Relaxed surfaces of HfZr3N4 (Pm-3m)

Miller indices refer to the conventional cell with roughly a = 4.6 Å. A slab's termination, or an adsorbate's site, needn't be the most stable one. Unless it was free, the lattice is the bulk crystal's, which may come from another functional.

A (100) slab (2 Hf, 8 N and 6 Zr atoms), relaxed in r2SCAN with the first 8 atoms held:
16
Lattice="4.5711 0 0 0 4.5711 0 0 0 21.8567" pbc="T T F"
N 2.286 0 6.192
N 0 2.286 6.192
Hf 0 0 6.386
Zr 2.286 2.286 6.356
N 0 0 8.536
Zr 2.286 0 8.536
Zr 0 2.286 8.536
N 2.286 2.286 8.536
Hf 0 0 10.784
Zr 2.286 2.286 10.807
N 2.286 0 10.854
N 0 2.286 10.854
Zr 2.286 0 13.006
Zr 0 2.286 13.006
N 0 0 13.101
N 2.286 2.286 13.17

A (100) slab (2 Hf, 8 N and 6 Zr atoms), relaxed in r2SCAN with the first 8 atoms held:
16
Lattice="4.5711 0 0 0 4.5711 0 0 0 21.8567" pbc="T T F"
N 0 0 6.241
N 2.286 2.286 6.183
Zr 2.286 0 6.359
Zr 0 2.286 6.359
Hf 0 0 8.536
N 2.286 0 8.536
N 0 2.286 8.536
Zr 2.286 2.286 8.536
N 0 0 10.849
Zr 2.286 0 10.801
Zr 0 2.286 10.801
N 2.286 2.286 10.854
Hf 0 0 12.978
Zr 2.286 2.286 13.008
N 2.286 0 13.156
N 0 2.286 13.156

A (100) slab with H added as an adsorbate (1 H, 4 Hf, 16 N and 12 Zr atoms), relaxed in r2SCAN with the first 16 atoms held:
33
Lattice="4.5711 4.5711 0 -4.5711 4.5711 0 0 0 21.8567" pbc="T T F"
N 0 0 6.241
N -2.286 2.286 6.183
N 2.286 2.286 6.183
N 0 4.571 6.241
Zr 0 2.286 6.359
Zr -2.286 4.571 6.359
Zr 2.286 4.571 6.359
Zr 0 6.857 6.359
Hf 0 0 8.536
Zr -2.286 2.286 8.536
N 0 2.286 8.536
Zr 2.286 2.286 8.536
N -2.286 4.571 8.536
Hf 0 4.571 8.536
N 2.286 4.571 8.536
N 0 6.857 8.536
N 0.001 0.001 10.838
Zr 0 2.251 10.805
Zr -2.32 4.571 10.805
Zr 2.321 4.571 10.805
Zr 0 6.892 10.805
N 2.286 2.286 10.872
N -0.002 4.569 10.875
N 2.284 6.855 10.872
Zr 2.288 2.288 13.037
Hf -0.002 4.569 12.978
Zr 2.282 6.853 13.036
N 0 2.302 13.117
N -2.269 4.571 13.117
N 2.269 4.571 13.116
N 0 6.84 13.116
Hf 0.002 0.002 13.219
H 0.002 0.002 15.107

A (100) slab with H added as an adsorbate (1 H, 4 Hf, 16 N and 12 Zr atoms), relaxed in r2SCAN with the first 16 atoms held:
33
Lattice="4.5711 4.5711 0 -4.5711 4.5711 0 0 0 21.8567" pbc="T T F"
N 0 2.286 6.192
N -2.286 4.571 6.192
N 2.286 4.571 6.192
N 0 6.857 6.192
Hf 0 0 6.386
Zr -2.286 2.286 6.356
Zr 2.286 2.286 6.356
Hf 0 4.571 6.386
N 0 0 8.536
N -2.286 2.286 8.536
Zr 0 2.286 8.536
N 2.286 2.286 8.536
Zr -2.286 4.571 8.536
N 0 4.571 8.536
Zr 2.286 4.571 8.536
Zr 0 6.857 8.536
Hf 0 0.032 10.788
Zr -2.259 2.286 10.803
Zr 2.259 2.286 10.803
Hf 0 4.54 10.788
N 0 2.286 10.856
N -2.286 4.571 10.865
N 2.286 4.571 10.865
N 0 6.857 10.876
Zr -2.286 4.571 13.028
Zr 2.286 4.571 13.028
Zr 0 6.857 13.003
N 0 4.578 13.062
N -2.274 6.857 13.117
N 2.274 6.857 13.117
N 0 9.135 13.06
Zr 0 2.285 13.239
H 0 2.277 15.169

A (100) slab with Cl added as an adsorbate (1 Cl, 4 Hf, 16 N and 12 Zr atoms), relaxed in r2SCAN with the first 16 atoms held:
33
Lattice="4.5711 4.5711 0 -4.5711 4.5711 0 0 0 21.8567" pbc="T T F"
N 0 0 6.241
N -2.286 2.286 6.183
N 2.286 2.286 6.183
N 0 4.571 6.241
Zr 0 2.286 6.359
Zr -2.286 4.571 6.359
Zr 2.286 4.571 6.359
Zr 0 6.857 6.359
Hf 0 0 8.536
Zr -2.286 2.286 8.536
N 0 2.286 8.536
Zr 2.286 2.286 8.536
N -2.286 4.571 8.536
Hf 0 4.571 8.536
N 2.286 4.571 8.536
N 0 6.857 8.536
Zr 0 2.258 10.793
Zr -2.313 4.571 10.793
Zr 2.313 4.571 10.793
Zr 0 6.885 10.793
N 0 0 10.893
N -2.285 2.286 10.868
N 2.285 2.285 10.868
N 0 4.571 10.882
Zr -2.286 2.285 13.028
Zr 2.286 2.286 13.028
Hf 0 4.571 12.981
N 0 2.307 13.093
N -2.264 4.571 13.093
N 2.264 4.571 13.093
N 0 6.835 13.093
Hf 0 0 13.207
Cl 0.001 0.001 15.637

A (100) slab with Cl added as an adsorbate (1 Cl, 4 Hf, 16 N and 12 Zr atoms), relaxed in r2SCAN with the first 16 atoms held:
33
Lattice="4.5711 4.5711 0 -4.5711 4.5711 0 0 0 21.8567" pbc="T T F"
N 0 2.286 6.192
N -2.286 4.571 6.192
N 2.286 4.571 6.192
N 0 6.857 6.192
Hf 0 0 6.386
Zr -2.286 2.286 6.356
Zr 2.286 2.286 6.356
Hf 0 4.571 6.386
N 0 0 8.536
N -2.286 2.286 8.536
Zr 0 2.286 8.536
N 2.286 2.286 8.536
Zr -2.286 4.571 8.536
N 0 4.571 8.536
Zr 2.286 4.571 8.536
Zr 0 6.857 8.536
Hf 0 0.026 10.779
Zr -2.264 2.286 10.791
Zr 2.264 2.286 10.792
Hf 0 4.545 10.779
N 0.001 2.286 10.903
N -2.286 4.571 10.86
N 2.285 4.571 10.86
N 0 6.857 10.883
Zr -2.286 4.57 13.018
N -0.001 4.581 13.04
Zr 2.285 4.572 13.018
Zr -0.001 6.857 13.006
N -0.001 9.133 13.04
N -2.271 6.857 13.096
N 2.272 6.857 13.096
Zr 0 2.286 13.236
Cl 0.003 2.286 15.695

A (100) slab with Cl added as an adsorbate (1 Cl, 4 Hf, 16 N and 12 Zr atoms), relaxed in r2SCAN with the first 16 atoms held:
33
Lattice="4.5711 4.5711 0 -4.5711 4.5711 0 0 0 21.8567" pbc="T T F"
N 0 0 6.241
N -2.286 2.286 6.183
N 2.286 2.286 6.183
N 0 4.571 6.241
Zr 0 2.286 6.359
Zr -2.286 4.571 6.359
Zr 2.286 4.571 6.359
Zr 0 6.857 6.359
Hf 0 0 8.536
Zr -2.286 2.286 8.536
N 0 2.286 8.536
Zr 2.286 2.286 8.536
N -2.286 4.571 8.536
Hf 0 4.571 8.536
N 2.286 4.571 8.536
N 0 6.857 8.536
Zr 0.026 2.286 10.788
Zr 2.286 4.545 10.788
Zr -2.286 4.597 10.788
Zr -0.026 6.857 10.788
N 0 0 10.859
N -2.286 2.286 10.893
N 2.286 2.286 10.91
N 0 4.571 10.859
Hf 0 0 12.986
Zr -2.286 2.286 13.014
Hf 0 4.571 12.986
N -0.012 2.285 13.09
N -2.286 4.559 13.09
N 2.286 4.582 13.09
N 0.012 6.856 13.09
Zr 2.286 2.285 13.259
Cl 2.286 2.286 15.709
